Relaxed structures from a DFT study of an As dangling bond (backed by one As, one Ga and one In) near the interface of Al2O3 on As-terminated In0.5Ga0.5As(001)

They can include metastable forms and reference structures, such as a clean host or a free molecule. Learned potentials proposed many of the starting structures, and made any amorphous part.

A reaction's end (Al58As56ClGa24H3In24O81), relaxed in r2SCAN:
247
Lattice="11.849 0 0 0 11.7451 0 -0.5169 -0.4714 31.2563" pbc="T T T"
As 7.913 2.17 0.212
As 4.117 4.739 0.205
As 8.142 7.759 0.232
As 1.052 0.9 0.253
As 10.678 4.893 0.401
H 5.227 5.77 0.366
As 0.67 6.584 0.497
As 3.474 9.377 0.633
As 9.558 9.756 0.751
In 5.813 8.751 1.512
In 0.026 2.862 1.575
Ga 2.696 11.515 1.588
Ga 8.514 0.208 1.716
In 5.7 3.005 1.692
Ga 2.63 5.78 1.897
Ga 9.015 5.956 1.858
In 11.665 8.607 2.027
As 4.16 1.315 3.03
As 10.142 1.462 3.103
As 7.399 4.444 3.12
As 7.386 10.174 3.12
As 4.223 7.231 3.174
As 1.483 4.169 3.328
As 1.434 10.179 3.301
As 10.127 7.227 3.585
In 5.761 -0.061 4.61
Ga 8.727 2.875 4.585
Ga 2.899 2.738 4.689
In 5.738 5.756 4.699
Ga 2.851 8.679 4.669
In 11.619 11.658 4.664
In -0.072 5.642 4.835
Ga 8.699 8.761 4.804
As 1.456 1.32 6.132
As 7.379 1.386 6.083
As 4.199 10.181 6.119
As 4.207 4.228 6.175
As 10.055 4.241 6.192
As 1.502 7.227 6.178
As 7.307 7.253 6.182
As 10.082 10.213 6.209
Ga 8.709 -0.067 7.618
In 11.71 2.784 7.625
Ga 2.828 5.724 7.611
Ga 8.702 5.774 7.618
In 11.705 8.683 7.63
Ga 2.813 11.608 7.611
In 5.8 2.787 7.651
In 5.743 8.726 7.666
As 4.177 1.32 9.102
As 10.093 1.342 9.09
As 1.44 4.29 9.077
As 7.359 4.306 9.106
As 4.161 7.192 9.082
As 10.074 7.226 9.091
As 1.457 10.151 9.097
As 7.364 10.205 9.097
Ga 2.805 2.817 10.534
Ga 8.748 2.833 10.532
In -0.159 -0.128 10.56
In 5.779 -0.118 10.618
In 5.728 5.746 10.59
In 11.647 5.718 10.554
Ga 2.794 8.632 10.55
Ga 8.718 8.725 10.564
As 1.411 1.397 11.996
As 7.389 1.421 12.029
As 1.385 7.183 12.009
As 7.33 7.24 12.012
As 4.202 10.06 11.998
As 10.104 10.174 12.05
As 4.145 4.249 12.063
As 10.097 4.221 12.056
Ga 2.809 -0.15 13.307
Ga 8.675 5.721 13.413
Ga 8.781 -0.011 13.486
Ga 2.688 5.678 13.485
In -0.171 8.659 13.519
In -0.15 2.796 13.609
In 5.809 2.849 13.568
In 5.771 8.647 13.605
As 4.15 1.251 14.793
As 1.442 10.259 14.82
As 4.021 7.12 14.934
As 9.985 7.146 14.881
As 7.433 10.279 14.893
As 10.14 1.347 15.15
As 1.402 4.255 15.144
As 7.33 4.429 15.06
Ga 8.798 8.787 16.323
Ga 2.861 8.862 16.274
In 5.64 -0.198 16.371
Ga 2.791 2.524 16.414
Ga 8.706 2.935 16.471
In 11.535 5.784 16.493
In -0.079 -0.23 16.622
In 5.522 5.721 16.584
As 0.77 7.974 17.503
As 6.593 7.973 17.507
H 8.429 0.332 17.737
As 2.127 0.586 17.793
As 7.322 1.37 17.765
As 4.561 3.515 17.761
As 10.658 9.465 17.936
As 4.679 9.604 17.862
As 9.981 4.503 18.235
H 1.103 7.69 18.954
Al 2.992 3.942 19.438
O 9.589 -0.264 19.74
O 1.389 4.652 19.739
O 6.862 5.886 19.813
Al -0.182 3.73 19.851
Al 6.905 7.835 19.903
O -0.019 1.943 19.963
Al 8.618 5.699 19.964
Al 1.558 1.043 20.091
Al 7.449 1.738 20.196
O 6.926 9.605 20.187
O 4.501 0.35 20.307
O 8.761 7.474 20.39
Al 10.388 1.028 20.501
O 9.123 2.317 20.514
Al 8.314 10.659 20.524
O 3.802 5.155 20.557
Al 5.606 10.813 20.608
O 2.725 2.49 20.656
O 6.079 2.79 20.702
Al 4.481 1.958 20.765
O 7.106 0.159 20.944
Al 5.459 5.737 20.868
Al 2.109 5.834 21.034
O 5.437 7.505 21.074
O 1.128 -0.132 21.294
O 2.615 7.512 21.4
O 11.12 3.867 21.567
O 8.722 4.947 21.591
O 0.366 6.388 21.582
Al 9.83 8.235 21.654
O -0.328 8.89 21.856
O 9.106 9.855 21.886
Al 9.324 3.312 22.005
Al 4.127 8.308 21.999
O 4.714 10.026 21.998
O 10.483 0.708 22.276
O 6.225 5.121 22.396
Al 1.061 7.843 22.389
Al 0.628 10.4 22.395
O 4.397 2.649 22.495
Al 6.164 3.321 22.457
O 1.954 4.742 22.485
O 7.779 2.537 22.633
Al 0.155 4.985 22.609
Al 2.683 3.178 22.738
Al 7.912 5.887 22.911
O 9.272 7.152 22.978
O 1.908 9.383 23.04
Al 9.715 10.821 23.238
O 1.21 2.391 23.312
Al 11.383 1.799 23.356
Al 4.779 10.964 23.565
O 5.879 0.734 23.742
O 10.085 2.977 23.657
O 4.091 7.706 23.702
O 11.388 10.726 23.85
O 8.456 0.011 24.014
Al 7.462 1.472 24.014
O 3.518 0.504 24.091
O 1.228 7.257 24.079
O 7.079 7.045 24.216
O 6.107 3.139 24.307
O 11.42 5.148 24.296
Al 4.617 1.929 24.418
O 8.303 4.836 24.369
O 6.115 9.986 24.354
O 9.027 9.428 24.534
O 3.203 3.292 24.597
Al 8.792 7.705 24.613
Al 2.567 8.545 24.553
Al 5.383 7.178 24.769
O 3.748 9.958 24.831
Al 9.943 4.263 24.889
O -0.08 1.385 25.046
Al 7.685 10.443 24.966
Al 6.673 4.619 25.096
Al 1.484 2.384 25.202
O 5.112 5.47 25.246
Al 0.829 6.011 25.305
Al -0.178 -0.312 25.461
Al 2.992 -0.304 25.645
O 7.886 1.646 25.811
Al 3.605 4.602 25.785
O 2.496 5.898 25.921
O 9.556 6.943 25.94
O 1.344 10.735 25.93
Al 5.285 9.842 25.979
O 4.917 1.962 26.243
O 0.961 3.72 26.204
O 2.434 1.302 26.251
O 5.311 8.08 26.301
O 2.227 8.431 26.309
O 9.847 3.423 26.437
O 10.299 -0.01 26.561
Al 9.515 1.616 26.632
O 7.047 10.279 26.592
Al 6.535 2.318 26.743
O 6.803 4.082 26.743
O 0.311 6.662 26.879
O 4.372 11.107 26.864
Al 10.617 7.512 27.187
O 11.151 9.215 27.21
Al 1.127 9.552 27.33
O 3.496 3.849 27.428
Al 2.143 6.978 27.45
Al 3.471 2.034 27.505
Al 1.073 3.659 27.953
Al 5.197 7.607 28.034
Al 10.583 10.701 28.13
O 3.819 6.518 28.238
Al 9.667 3.709 28.276
Al 6.732 4.824 28.344
Al 7.612 10.041 28.263
O 6.845 2.026 28.417
O 9.333 1.95 28.389
O 6.569 6.558 28.418
O 8.302 8.479 28.361
O 0.456 11.107 28.37
O 1.815 2.128 28.567
O 1.76 8.425 28.646
Al 4.704 11.222 28.63
O 11.328 4.096 28.669
O 1.666 5.27 28.701
O 8.947 11.155 28.681
O 8.436 4.896 28.762
O 10.306 6.713 28.761
O 4.681 9.141 28.764
O 4.398 1.341 28.887
Al 3.588 4.884 28.955
Al 8.421 6.864 29.039
O 6.471 11.189 29.033
Al 7.954 0.828 29.193
O 5.384 4.096 29.208
O 2.95 11.022 29.176
Al 1.537 0.458 29.315
Al -0.117 5.725 29.339
Al 3.041 9.258 29.566
Al 5.612 2.355 29.679
Cl 10.656 9.362 30.281

A reaction's end (Al58As56ClGa24H4In24O81, net moment 1 μB), relaxed in HSE06:
248
Lattice="11.849 0 0 0 11.7451 0 -0.5169 -0.4714 31.2563" pbc="T T T"
As 7.906 2.023 0.234
As 4.139 4.687 0.191
As 8.031 7.611 0.288
As 1.804 1.423 0.406
As 10.621 4.779 0.369
H 5.233 5.727 0.4
As 0.634 6.444 0.434
As 3.459 9.264 0.641
As 9.477 9.566 0.61
In 5.775 8.627 1.585
In 11.732 2.811 1.692
In 5.711 2.909 1.655
Ga 2.815 11.372 1.709
Ga 8.454 11.664 1.683
In 11.639 8.544 1.81
Ga 2.597 5.685 1.863
Ga 8.98 5.86 1.868
As 4.18 1.284 3.094
As 10.062 1.28 3.072
As 7.367 4.358 3.12
As 4.163 7.132 3.19
As 1.341 10.089 3.245
As 7.224 10.124 3.218
As 1.423 4.134 3.349
As 10.131 7.241 3.495
Ga 8.7 2.789 4.56
Ga 2.791 8.615 4.649
Ga 2.851 2.699 4.703
In 5.717 5.683 4.703
In 5.704 11.627 4.708
In 11.592 11.579 4.672
In 11.715 5.654 4.815
Ga 8.652 8.714 4.757
As 1.409 1.264 6.132
As 7.359 1.341 6.109
As 4.113 10.121 6.141
As 4.177 4.179 6.184
As 10.026 4.197 6.154
As 1.453 7.188 6.187
As 7.281 7.201 6.165
As 10.043 10.145 6.203
In 11.673 2.754 7.606
Ga 2.797 5.687 7.613
Ga 8.67 5.722 7.605
In 11.664 8.644 7.641
In 5.71 8.676 7.646
Ga 2.758 11.559 7.635
Ga 8.691 11.628 7.625
In 5.776 2.748 7.661
As 4.149 1.279 9.104
As 10.074 1.311 9.088
As 1.402 4.25 9.071
As 7.326 4.273 9.112
As 4.136 7.157 9.083
As 10.042 7.178 9.091
As 1.403 10.111 9.12
As 7.325 10.158 9.089
Ga 2.781 2.788 10.534
Ga 8.724 2.8 10.534
In 5.756 -0.154 10.614
In 11.659 -0.149 10.575
In 5.703 5.719 10.593
In 11.626 5.686 10.555
Ga 2.768 8.601 10.558
Ga 8.688 8.687 10.562
As 1.386 1.374 12.003
As 7.36 1.39 12.029
As 1.358 7.152 12.016
As 7.298 7.214 12.019
As 4.183 10.035 12.003
As 4.125 4.224 12.067
As 10.079 4.194 12.058
As 10.075 10.145 12.052
Ga 2.797 -0.165 13.314
Ga 8.655 5.699 13.412
Ga 8.76 -0.033 13.491
Ga 2.673 5.657 13.497
In -0.189 8.643 13.519
In -0.165 2.781 13.614
In 5.793 2.828 13.568
In 5.749 8.628 13.612
As 4.137 1.242 14.805
As 1.424 10.242 14.823
As 4.009 7.106 14.948
As 9.97 7.13 14.878
As 7.402 10.263 14.9
As 7.311 4.412 15.063
As 10.129 1.332 15.152
As 1.38 4.241 15.155
Ga 8.78 8.773 16.315
Ga 2.846 8.856 16.284
In 5.625 -0.202 16.379
Ga 2.773 2.516 16.428
Ga 8.703 2.93 16.475
In 11.521 5.784 16.493
In -0.082 -0.233 16.618
In 5.517 5.713 16.589
As 0.739 7.979 17.496
As 6.573 7.971 17.513
H 8.431 0.323 17.73
As 2.128 0.563 17.799
As 7.323 1.36 17.766
As 4.565 3.504 17.767
As 10.64 9.468 17.913
As 4.676 9.598 17.863
As 9.989 4.51 18.251
H 1.061 7.689 18.947
Al 3.013 3.974 19.45
O 9.6 -0.228 19.735
O 1.412 4.681 19.756
O 6.881 5.915 19.834
Al -0.159 3.759 19.873
Al 6.916 7.859 19.912
O 0.004 1.971 19.969
Al 8.635 5.726 19.983
Al 1.576 1.062 20.099
Al 7.482 1.752 20.194
O 6.942 9.633 20.178
O 4.533 0.381 20.292
O 8.774 7.499 20.406
Al 10.409 1.054 20.499
O 9.149 2.347 20.518
Al 8.333 10.685 20.518
O 3.828 5.186 20.56
Al 5.626 10.84 20.602
Al 4.521 1.991 20.74
O 2.758 2.519 20.659
O 6.122 2.813 20.699
O 7.126 0.178 20.944
Al 5.481 5.767 20.888
Al 2.13 5.864 21.047
O 5.45 7.532 21.089
O 1.133 -0.104 21.305
O 2.622 7.543 21.396
O 11.159 3.887 21.593
O 8.754 4.969 21.607
O 0.391 6.395 21.618
Al 9.835 8.262 21.669
O -0.319 8.903 21.851
O 9.127 9.889 21.879
Al 9.355 3.333 22.014
Al 4.128 8.341 21.998
O 4.717 10.058 21.982
O 10.509 0.736 22.27
O 6.258 5.14 22.408
Al 1.07 7.867 22.394
Al 0.627 10.418 22.39
O 4.441 2.673 22.482
Al 6.205 3.338 22.453
O 2.016 4.795 22.503
O 7.816 2.558 22.641
Al 2.737 3.221 22.709
Al 0.212 4.988 22.652
Al 7.948 5.9 22.932
O 9.278 7.182 22.996
O 1.918 9.408 23.024
Al 9.725 10.846 23.242
Al 11.443 1.841 23.301
O 1.249 2.479 23.26
Al 4.79 10.99 23.549
O 5.908 0.751 23.744
O 10.128 2.992 23.66
O 4.088 7.731 23.698
O 11.39 10.729 23.849
O 8.466 0.032 24.019
Al 7.485 1.5 24.023
O 3.547 0.528 24.083
O 1.204 7.327 24.104
O 7.096 7.037 24.247
O 6.146 3.155 24.304
O -0.403 5.18 24.338
O 6.105 9.99 24.317
Al 4.651 1.948 24.408
O 8.344 4.859 24.396
O 9.021 9.458 24.509
O 3.24 3.306 24.585
Al 8.809 7.736 24.633
Al 2.56 8.59 24.558
Al 5.383 7.184 24.751
O 3.757 9.98 24.814
O 0.043 1.381 24.943
Al 9.98 4.253 24.9
Al 7.667 10.454 24.924
Al 6.685 4.65 25.089
Al 1.548 2.398 25.167
O 5.105 5.48 25.224
Al -0.11 -0.269 25.432
Al 0.789 6.128 25.353
Al 3.018 -0.288 25.636
O 7.922 1.662 25.819
Al 3.586 4.639 25.767
O 2.458 5.92 25.935
O 1.38 10.72 25.888
O 9.607 7.082 25.986
Al 5.282 9.832 25.95
O 2.479 1.312 26.245
O 4.964 1.959 26.225
O 1.008 3.687 26.209
O 5.3 8.076 26.282
O 2.236 8.446 26.318
O 9.874 3.44 26.457
O 7.031 10.221 26.542
O 10.483 0.145 26.608
Al 9.53 1.653 26.673
Al 6.569 2.338 26.739
O 6.816 4.101 26.734
O 4.382 11.088 26.862
O 0.295 6.731 26.98
Al 10.585 7.653 27.298
O 3.561 3.877 27.398
O 11.182 9.33 27.417
Al 1.175 9.596 27.364
Al 3.535 2.066 27.465
Al 2.184 7.01 27.471
Al 1.12 3.668 27.942
Al 5.227 7.603 28.014
O 3.855 6.52 28.236
Al 7.65 10.023 28.186
Al 10.726 10.949 28.234
Al 9.704 3.728 28.312
Al 6.76 4.827 28.336
O 0.687 11.175 28.335
O 6.889 2.026 28.408
O 9.363 1.981 28.424
O 6.598 6.56 28.388
O 8.355 8.473 28.399
O 8.935 11.183 28.438
O 1.906 2.171 28.564
O 11.372 4.139 28.643
Al 4.777 11.22 28.612
O 1.722 5.281 28.678
O 1.84 8.457 28.664
O 4.444 1.349 28.845
O 8.464 4.919 28.753
O 10.315 6.785 28.845
O 4.75 9.124 28.768
Al 3.631 4.881 28.94
O 6.526 11.169 28.999
Al 8.412 6.853 29.075
Al 7.992 0.795 29.164
O 5.427 4.091 29.215
Al -0.054 5.785 29.232
Al 1.74 0.496 29.289
O 3.1 11.023 29.283
Al 3.135 9.252 29.595
Al 5.656 2.34 29.67
H 9.253 9.235 30.405
Cl 10.722 -0.346 30.526

A reaction's end (Al58As56ClGa24H4In24O81, net moment 1 μB), relaxed in HSE06:
248
Lattice="11.849 0 0 0 11.7451 0 -0.5169 -0.4714 31.2563" pbc="T T T"
As 4.103 4.679 0.187
As 1.945 1.713 0.304
As 7.873 2.061 0.257
As 7.996 7.602 0.29
As 10.569 4.782 0.378
H 5.149 5.783 0.39
As 0.566 6.46 0.468
As 9.385 9.604 0.591
As 3.776 9.718 0.619
H 2.787 8.639 0.974
In 11.719 2.719 1.543
In 5.638 2.929 1.664
In 5.83 8.487 1.71
Ga 2.611 11.652 1.732
Ga 8.428 11.691 1.708
In 11.48 8.574 1.837
Ga 2.508 5.593 1.852
Ga 8.936 5.852 1.88
As 10.035 1.308 3.061
As 7.322 4.354 3.121
As 4.164 1.305 3.152
As 4.064 7.103 3.17
As 1.302 10.101 3.183
As 7.227 10.113 3.243
As 1.327 4.061 3.326
As 10.079 7.204 3.538
Ga 8.668 2.797 4.563
Ga 2.745 8.646 4.634
In 11.562 11.586 4.644
Ga 2.815 2.721 4.713
In 5.684 5.693 4.691
In 5.68 11.622 4.728
In 11.697 5.62 4.812
Ga 8.638 8.711 4.791
As 1.379 1.259 6.125
As 7.339 1.34 6.114
As 4.08 10.113 6.143
As 4.141 4.204 6.183
As 9.994 4.192 6.166
As 1.422 7.191 6.166
As 7.24 7.203 6.172
As 10.035 10.155 6.206
Ga 8.672 -0.116 7.63
In 11.644 2.743 7.607
In 5.744 2.754 7.65
Ga 2.767 5.704 7.614
Ga 8.636 5.717 7.607
In 11.642 8.641 7.639
Ga 2.722 11.559 7.633
In 5.674 8.672 7.659
As 4.123 1.279 9.094
As 10.052 1.306 9.097
As 1.375 4.25 9.063
As 7.297 4.266 9.113
As 4.106 7.156 9.095
As 10.015 7.175 9.084
As 1.38 10.104 9.122
As 7.302 10.156 9.086
Ga 2.756 2.788 10.528
Ga 8.699 2.796 10.536
In 5.732 -0.152 10.608
In 11.638 -0.156 10.579
In 5.678 5.713 10.597
In 11.599 5.683 10.55
Ga 2.743 8.601 10.567
Ga 8.664 8.683 10.561
As 1.367 1.369 12.001
As 7.338 1.384 12.029
As 1.333 7.145 12.016
As 7.277 7.208 12.018
As 4.165 10.034 12.002
As 4.103 4.215 12.066
As 10.058 4.189 12.056
As 10.053 10.137 12.051
Ga 2.779 -0.168 13.314
Ga 8.636 5.692 13.412
Ga 8.74 -0.04 13.491
Ga 2.652 5.65 13.495
In -0.211 8.636 13.52
In -0.184 2.775 13.612
In 5.773 2.821 13.569
In 5.731 8.625 13.611
As 4.122 1.233 14.807
As 1.407 10.235 14.82
As 3.992 7.099 14.943
As 9.951 7.122 14.878
As 7.385 10.256 14.9
As 10.114 1.323 15.149
As 7.296 4.402 15.062
As 1.364 4.233 15.152
Ga 2.833 8.849 16.281
Ga 8.763 8.764 16.314
In 5.609 -0.211 16.384
Ga 2.761 2.509 16.429
Ga 8.69 2.92 16.476
In 11.508 5.776 16.488
In -0.096 -0.242 16.619
In 5.501 5.704 16.586
As 0.725 7.971 17.491
As 6.56 7.96 17.51
H 8.422 0.31 17.728
As 2.119 0.552 17.796
As 7.314 1.346 17.769
As 4.56 3.491 17.761
As 10.626 9.459 17.912
As 4.662 9.585 17.863
As 9.986 4.494 18.243
H 1.046 7.678 18.942
Al 3.016 3.951 19.454
O 9.606 -0.239 19.735
O 1.416 4.662 19.751
O 6.886 5.901 19.826
Al -0.156 3.74 19.861
Al 6.921 7.846 19.907
O 0.006 1.954 19.968
Al 8.639 5.713 19.977
Al 1.574 1.041 20.099
Al 7.481 1.737 20.198
O 6.951 9.62 20.174
O 4.539 0.357 20.299
O 8.78 7.487 20.403
Al 10.411 1.042 20.503
O 9.148 2.332 20.513
Al 8.343 10.67 20.518
O 3.831 5.165 20.564
Al 5.64 10.826 20.615
O 2.757 2.492 20.664
O 6.117 2.793 20.702
Al 4.518 1.965 20.757
Al 5.486 5.752 20.882
O 7.136 0.163 20.951
Al 2.136 5.842 21.048
O 5.458 7.517 21.082
O 1.137 -0.127 21.304
O 2.638 7.521 21.405
O 11.15 3.882 21.572
O 8.756 4.958 21.6
O 0.401 6.391 21.602
Al 9.846 8.251 21.667
O -0.309 8.891 21.872
O 9.137 9.876 21.881
Al 9.358 3.321 22.006
Al 4.145 8.325 22.001
O 4.748 10.039 22
O 10.507 0.724 22.273
O 6.263 5.128 22.401
Al 1.086 7.851 22.4
Al 0.641 10.406 22.406
O 4.437 2.659 22.488
Al 6.205 3.326 22.454
O 1.99 4.75 22.492
O 7.818 2.548 22.639
Al 0.192 4.985 22.625
Al 2.721 3.184 22.72
Al 7.952 5.892 22.923
O 9.291 7.168 22.99
O 1.931 9.39 23.034
Al 9.736 10.833 23.246
Al 11.425 1.799 23.346
O 1.245 2.412 23.294
Al 4.823 10.978 23.563
O 5.921 0.75 23.741
O 10.128 2.98 23.652
O 4.113 7.722 23.7
O 11.405 10.751 23.856
O 8.489 0.03 24.032
Al 7.497 1.491 24.026
O 3.567 0.514 24.072
O 1.247 7.281 24.097
O 7.108 7.038 24.23
O 6.149 3.152 24.303
O 11.443 5.165 24.31
Al 4.657 1.942 24.406
O 8.349 4.849 24.385
O 6.151 10.007 24.357
O 9.044 9.446 24.514
O 3.241 3.304 24.581
Al 8.815 7.725 24.623
Al 2.588 8.57 24.557
Al 5.406 7.186 24.757
O 3.788 9.968 24.82
Al 9.982 4.243 24.891
O -0.016 1.397 25.026
Al 7.716 10.461 24.974
Al 6.701 4.641 25.086
Al 1.528 2.401 25.18
O 5.133 5.481 25.223
Al 0.843 6.039 25.325
Al -0.135 -0.286 25.475
Al 3.031 -0.29 25.616
O 7.915 1.655 25.829
Al 3.623 4.628 25.758
O 2.517 5.924 25.925
O 1.395 10.72 25.854
O 9.58 7.039 25.982
Al 5.319 9.844 25.972
O 2.481 1.314 26.221
O 4.958 1.975 26.228
O 1.013 3.749 26.175
O 5.332 8.083 26.286
O 2.265 8.446 26.317
O 9.882 3.42 26.446
O 10.371 0.041 26.591
O 7.081 10.248 26.595
Al 9.537 1.621 26.668
Al 6.566 2.343 26.744
O 6.825 4.103 26.733
O 4.407 11.114 26.845
O 0.33 6.693 26.912
Al 10.646 7.586 27.228
O 11.21 9.274 27.27
Al 1.178 9.593 27.31
O 3.559 3.888 27.399
Al 3.511 2.077 27.462
Al 2.185 6.995 27.453
Al 1.115 3.7 27.921
Al 5.242 7.608 28.014
Al 10.696 10.775 28.229
O 0.611 11.226 28.238
Al 9.703 3.728 28.289
Al 6.769 4.832 28.335
O 3.859 6.537 28.252
Al 7.665 10.065 28.268
O 9.363 1.981 28.42
O 6.883 2.071 28.424
O 6.615 6.566 28.37
O 1.878 2.186 28.504
O 8.332 8.509 28.466
O 11.369 4.137 28.641
O 8.978 11.2 28.634
Al 4.763 11.285 28.592
O 8.474 4.926 28.742
O 1.711 5.305 28.678
O 1.819 8.457 28.651
O 4.435 1.381 28.844
O 10.333 6.778 28.799
O 4.748 9.136 28.756
Al 3.633 4.89 28.94
Al 8.43 6.869 29.044
O 6.509 11.224 29.007
Al 7.977 0.844 29.193
O 5.42 4.125 29.221
O 3.048 11.046 29.193
Al 1.64 0.509 29.263
Al -0.074 5.768 29.283
Al 3.118 9.286 29.497
Al 5.639 2.375 29.681
Cl 11.054 10.066 30.368

A reaction's end (Al58As56ClGa24H3In24O81), relaxed in HSE06:
247
Lattice="11.849 0 0 0 11.7451 0 -0.5169 -0.4714 31.2563" pbc="T T T"
As 7.925 2.166 0.208
As 4.138 4.744 0.201
As 8.155 7.767 0.242
As 1.047 0.884 0.256
As 10.691 4.884 0.395
H 5.244 5.778 0.363
As 0.667 6.576 0.494
As 3.477 9.361 0.636
As 9.585 9.739 0.758
In 5.822 8.76 1.512
In 0.034 2.855 1.575
Ga 2.708 11.511 1.586
Ga 8.521 0.191 1.716
In 5.703 2.997 1.683
Ga 2.64 5.784 1.887
Ga 9.024 5.947 1.853
In 11.681 8.591 2.036
As 4.169 1.315 3.029
As 10.151 1.457 3.099
As 7.401 4.435 3.109
As 7.374 10.18 3.127
As 4.235 7.233 3.166
As 1.482 4.174 3.32
As 1.439 10.175 3.299
As 10.132 7.221 3.582
In 5.759 -0.064 4.615
Ga 8.732 2.87 4.58
Ga 2.9 2.741 4.684
In 5.744 5.752 4.688
Ga 2.858 8.675 4.669
In 11.626 11.654 4.66
In -0.069 5.64 4.833
Ga 8.699 8.763 4.796
As 1.454 1.321 6.129
As 7.377 1.385 6.082
As 4.202 10.182 6.122
As 4.216 4.231 6.168
As 10.062 4.239 6.189
As 1.5 7.225 6.176
As 7.307 7.25 6.175
As 10.09 10.212 6.204
Ga 8.712 -0.068 7.615
In 5.803 2.79 7.647
In 11.713 2.784 7.622
Ga 2.832 5.725 7.61
Ga 8.707 5.775 7.616
In 11.707 8.684 7.627
Ga 2.813 11.61 7.613
In 5.748 8.724 7.661
As 4.183 1.325 9.101
As 10.099 1.343 9.089
As 1.437 4.291 9.075
As 7.357 4.308 9.104
As 4.167 7.196 9.081
As 10.081 7.229 9.09
As 1.451 10.153 9.098
As 7.363 10.204 9.094
Ga 2.808 2.822 10.535
Ga 8.749 2.834 10.532
In -0.158 -0.126 10.561
In 5.782 -0.116 10.612
In 5.73 5.748 10.588
In 11.651 5.721 10.552
Ga 2.796 8.636 10.551
Ga 8.721 8.726 10.565
As 1.407 1.401 11.997
As 7.385 1.422 12.029
As 1.383 7.186 12.01
As 7.326 7.244 12.013
As 4.21 10.066 11.997
As 10.102 4.227 12.054
As 4.151 4.255 12.065
As 10.108 10.177 12.053
Ga 2.814 -0.142 13.307
Ga 8.673 5.723 13.412
Ga 8.781 -0.008 13.489
Ga 2.691 5.685 13.489
In -0.169 8.663 13.52
In -0.15 2.803 13.607
In 5.81 2.851 13.567
In 5.77 8.652 13.604
As 4.152 1.261 14.8
As 1.445 10.263 14.819
As 4.027 7.132 14.939
As 9.988 7.151 14.88
As 7.422 10.283 14.897
As 10.143 1.355 15.149
As 1.394 4.265 15.145
As 7.325 4.432 15.062
Ga 8.797 8.793 16.317
Ga 2.861 8.872 16.282
In 5.638 -0.187 16.374
Ga 2.785 2.539 16.416
Ga 8.71 2.945 16.475
In 11.533 5.795 16.493
In -0.071 -0.219 16.608
In 5.519 5.726 16.583
As 0.755 7.991 17.492
As 6.585 7.981 17.507
H 8.434 0.338 17.737
As 2.135 0.583 17.789
As 7.324 1.373 17.763
As 4.569 3.517 17.762
As 10.66 9.485 17.915
As 4.692 9.611 17.862
As 9.989 4.506 18.238
H 1.083 7.705 18.943
Al 2.998 3.935 19.447
O 9.578 -0.256 19.744
O 1.397 4.644 19.748
O 6.866 5.892 19.821
Al -0.175 3.725 19.859
Al 6.903 7.834 19.906
O -0.022 1.938 19.964
Al 8.621 5.705 19.97
Al 1.553 1.032 20.091
Al 7.449 1.732 20.197
O 6.925 9.602 20.196
O 4.494 0.34 20.315
O 8.763 7.477 20.391
Al 10.384 1.028 20.506
O 9.12 2.318 20.518
Al 8.308 10.662 20.526
O 3.807 5.152 20.562
Al 5.6 10.805 20.607
O 2.731 2.482 20.663
O 6.077 2.778 20.708
Al 4.483 1.945 20.773
O 7.096 0.155 20.938
Al 5.462 5.735 20.872
Al 2.116 5.825 21.043
O 5.436 7.5 21.08
O 1.108 -0.144 21.288
O 2.616 7.506 21.404
O 11.125 3.861 21.573
O 8.728 4.945 21.593
O 0.377 6.374 21.591
Al 9.816 8.238 21.661
O -0.337 8.873 21.86
O 9.109 9.863 21.885
Al 9.325 3.31 22.006
Al 4.126 8.304 22.003
O 4.71 10.022 22.003
O 10.481 0.711 22.28
O 6.23 5.112 22.396
Al 1.061 7.835 22.388
Al 0.611 10.389 22.389
O 4.401 2.64 22.501
Al 6.166 3.312 22.459
O 1.965 4.736 22.49
O 7.78 2.533 22.637
Al 0.169 4.971 22.617
Al 2.69 3.172 22.736
Al 7.912 5.874 22.914
O 9.243 7.158 22.979
O 1.895 9.378 23.035
Al 9.705 10.82 23.245
Al 11.39 1.802 23.346
O 1.214 2.397 23.307
Al 4.773 10.96 23.57
O 10.09 2.976 23.655
O 4.085 7.709 23.707
O 5.879 0.731 23.756
O 11.377 10.72 23.849
O 8.447 0.009 24.022
Al 7.458 1.474 24.02
O 3.522 0.5 24.097
O 1.228 7.257 24.078
O 7.066 7.013 24.24
O 6.111 3.138 24.311
O 11.426 5.145 24.302
Al 4.617 1.925 24.424
O 8.31 4.831 24.371
O 6.099 9.98 24.358
O 9.002 9.424 24.525
O 3.203 3.285 24.596
Al 8.774 7.701 24.617
Al 2.557 8.546 24.55
Al 5.367 7.169 24.778
O 3.737 9.956 24.834
Al 9.948 4.255 24.886
O -0.063 1.38 25.027
Al 7.667 10.442 24.96
Al 6.667 4.633 25.086
Al 1.493 2.38 25.196
O 5.093 5.461 25.244
Al 0.823 6.026 25.308
Al -0.173 -0.307 25.452
Al 2.992 -0.306 25.648
O 7.885 1.652 25.812
Al 3.588 4.595 25.788
O 2.485 5.896 25.927
O 9.557 6.964 25.941
O 1.341 10.736 25.935
Al 5.275 9.834 25.981
O 4.915 1.97 26.246
O 0.972 3.705 26.206
O 2.438 1.299 26.25
O 5.301 8.074 26.305
O 2.21 8.43 26.302
O 9.848 3.421 26.437
O 10.314 0.011 26.558
Al 9.507 1.623 26.637
O 7.038 10.269 26.587
Al 6.532 2.336 26.733
O 6.8 4.098 26.735
O 0.305 6.669 26.884
O 4.369 11.102 26.862
Al 10.612 7.52 27.193
O 11.144 9.223 27.221
Al 1.121 9.552 27.332
O 3.487 3.848 27.432
Al 2.14 6.983 27.449
Al 3.468 2.033 27.507
Al 1.082 3.657 27.952
Al 5.192 7.605 28.04
Al 10.585 10.72 28.115
O 3.813 6.519 28.241
Al 9.666 3.713 28.277
Al 6.732 4.828 28.34
Al 7.609 10.042 28.255
O 6.846 2.031 28.404
O 9.329 1.956 28.389
O 6.563 6.559 28.429
O 8.291 8.481 28.371
O 0.456 11.103 28.378
O 1.819 2.123 28.57
O 1.768 8.432 28.64
Al 4.706 11.224 28.625
O 11.331 4.095 28.661
O 1.664 5.267 28.705
O 8.945 11.16 28.66
O 8.434 4.9 28.757
O 10.302 6.716 28.761
O 4.684 9.141 28.765
O 4.401 1.341 28.883
Al 3.583 4.884 28.953
Al 8.417 6.869 29.043
O 6.473 11.192 29.025
Al 7.948 0.829 29.182
O 5.386 4.095 29.201
O 2.958 11.024 29.181
Al 1.541 0.456 29.32
Al -0.12 5.722 29.332
Al 3.047 9.261 29.567
Al 5.617 2.356 29.667
Cl 10.619 9.364 30.298
